Relaxed crystal structures

Na2Mn3I8 (R-3m), relaxed in r2SCAN+U+rVV10:
{"group": "R-3m", "cell": {"a": 8.399, "c": 22.577}, "sites": [["Na", "6c", 0, 0, 0.335], ["Mn", "9d", 0.5, 0, 0.5], ["I", "6c", 0, 0, 0.0934], ["I", "18h", 0.1633, 0.8367, 0.2399]]}

MnNbI6 (C2), relaxed in r2SCAN+U+rVV10:
{"group": "C2", "cell": {"a": 7.09, "b": 12.385, "c": 7.103, "beta": 108.77}, "sites": [["Nb", "2a", 0, 0.1667, 0], ["Mn", "2a", 0, 0.8389, 0], ["I", "4c", 0.2329, 0.007, 0.2458], ["I", "4c", 0.2442, 0.3281, 0.2429], ["I", "4c", 0.757, 0.1725, 0.2401]]}

MnMoI6 (P312), relaxed in r2SCAN+U+rVV10:
{"group": "P312", "cell": {"a": 7.086, "c": 6.513}, "sites": [["Mo", "1a", 0, 0, 0], ["Mn", "1e", "2/3", "1/3", 0], ["I", "6l", 0.3295, 0.0051, 0.2462]]}

MnTi2I6 (P-31m), relaxed in r2SCAN+U+rVV10:
{"group": "P-31m", "cell": {"a": 7.244, "c": 6.798}, "sites": [["Mn", "1a", 0, 0, 0], ["Ti", "2c", "1/3", "2/3", 0], ["I", "6k", 0.3311, 0, 0.2436]]}

LiMnVI6 (P312), relaxed in r2SCAN+U+rVV10:
{"group": "P312", "cell": {"a": 7.155, "c": 6.612}, "sites": [["V", "1a", 0, 0, 0], ["Mn", "1e", "2/3", "1/3", 0], ["Li", "1d", "1/3", "2/3", 0.5], ["I", "6l", 0.3228, 0.008, 0.2421]]}
